Relaxed structures: InAs/In0.3125Al0.625Ga0.0625As0.375Sb0.625 on InP(001)

Each layer is strained to the substrate's lattice, and an alloy is one quasirandom cell.

Bulk In0.3125Al0.625Ga0.0625As0.375Sb0.625, strained in its (001) plane (10 Al, 6 As, 1 Ga, 5 In and 10 Sb atoms), relaxed in r2SCAN+rVV10:
32
Lattice="8.3226 0 0 0 8.3226 0 0 0 12.5706" pbc="T T T"
Al 4.17 0.033 0.711
Al 8.309 0.049 0.728
Al 4.277 4.113 0.847
In 8.203 4.11 0.871
Sb 2.108 0.093 2.312
Sb 6.211 0.097 2.324
As 6.11 4.049 2.437
Sb 2.183 4.088 2.431
In 6.13 6.17 3.948
Al 6.104 2.155 3.964
Al 2.229 2.052 4.083
In 2.211 6.29 4.083
Sb 8.279 2.02 5.44
As 4.221 2.096 5.57
Sb 8.284 6.3 5.644
As 4.222 6.219 5.747
Al 4.282 0.027 6.991
Al 4.203 4.125 7.085
Al 8.16 0.059 7.178
In 8.314 4.096 7.256
Sb 2.114 0.097 8.505
As 6.162 0.017 8.606
As 2.24 4.057 8.579
As 6.111 4.154 8.677
Al 6.187 2.072 10.016
Ga 6.181 6.258 10.036
Al 2.144 2.176 10.109
In 2.126 6.161 10.112
Sb 8.301 2.047 11.586
Sb 4.198 2.114 11.719
Sb 8.205 6.278 11.71
Sb 4.272 6.202 11.825

A superlattice of the two layers (15 Al, 33 As, 1 Ga, 32 In and 15 Sb atoms), relaxed in r2SCAN:
96
Lattice="8.3226 0 0 0 8.3226 0 0 0 37.7802" pbc="T T T"
In 4.181 0.045 0.733
In 4.156 4.126 0.723
In 8.297 0.07 0.902
In 0.004 4.102 0.927
As 2.125 0.03 2.371
As 6.189 0.035 2.414
As 2.138 4.137 2.402
As 6.184 4.134 2.396
In 6.217 6.24 3.949
In 2.105 6.253 3.94
In 2.111 2.074 3.996
In 6.211 2.091 4.012
As 0.004 2.082 5.54
As 0.002 6.244 5.503
As 4.156 2.081 5.604
As 4.159 6.246 5.556
In 0.002 4.172 7.105
In 4.159 4.177 7.148
In 0 8.315 7.108
In 4.162 8.311 7.15
As 2.068 4.166 8.703
As 6.255 4.165 8.703
As 2.069 8.319 8.705
As 6.254 8.319 8.706
In 2.075 2.082 10.278
In 6.249 2.081 10.281
In 2.074 6.24 10.281
In 6.25 6.241 10.283
As 4.16 6.233 11.846
As 0.003 2.075 11.867
As 4.16 2.085 11.854
As 0.003 6.244 11.863
In 0 4.164 13.433
In 4.165 4.164 13.439
In 0.013 8.317 13.447
In 4.151 8.314 13.416
As 2.077 4.17 15.012
As 6.25 4.171 15.014
As 2.096 8.304 15.027
As 6.229 8.306 14.987
In 6.238 2.065 16.549
In 2.091 2.086 16.574
In 2.088 6.225 16.621
In 6.24 6.252 16.595
As 8.316 2 18.131
As 4.177 2.101 18.159
As 4.177 6.201 18.219
As 8.314 6.303 18.199
Al 4.163 0.011 19.465
Al 0.004 0.018 19.564
Al 4.226 4.127 19.581
In 8.253 4.123 19.688
Sb 2.135 0.096 21.116
Sb 6.194 0.074 21.097
As 6.087 4.061 21.159
Sb 2.21 4.086 21.253
Al 6.093 2.164 22.698
In 6.123 6.152 22.716
Al 2.24 2.044 22.88
In 2.226 6.299 22.879
Sb 8.266 2.018 24.192
As 4.238 2.097 24.343
Sb 8.281 6.292 24.411
As 4.235 6.214 24.532
Al 4.289 0.028 25.759
Al 8.156 0.059 25.933
Al 4.207 4.122 25.859
In 8.312 4.086 26.019
Sb 2.113 0.098 27.26
As 2.24 4.056 27.343
As 6.166 0.018 27.367
As 6.112 4.153 27.445
Al 6.185 2.069 28.773
Ga 6.18 6.262 28.795
Al 2.15 2.174 28.868
In 2.13 6.163 28.875
Sb 8.3 2.051 30.33
Sb 4.203 2.106 30.481
Sb 8.201 6.276 30.462
Sb 4.279 6.21 30.59
Al 8.302 0.054 32.031
Al 4.172 0.035 32.06
Al 4.296 4.114 32.172
In 8.183 4.106 32.187
Sb 2.08 0.094 33.625
Sb 6.231 0.114 33.658
Sb 2.178 4.094 33.71
As 6.113 4.051 33.789
Al 6.121 2.152 35.324
In 6.156 6.193 35.283
Al 2.194 2.072 35.365
In 2.167 6.279 35.376
As 4.169 2.079 36.821
Sb 8.309 2.1 36.802
Sb 8.295 6.236 37.009
As 4.19 6.254 36.993
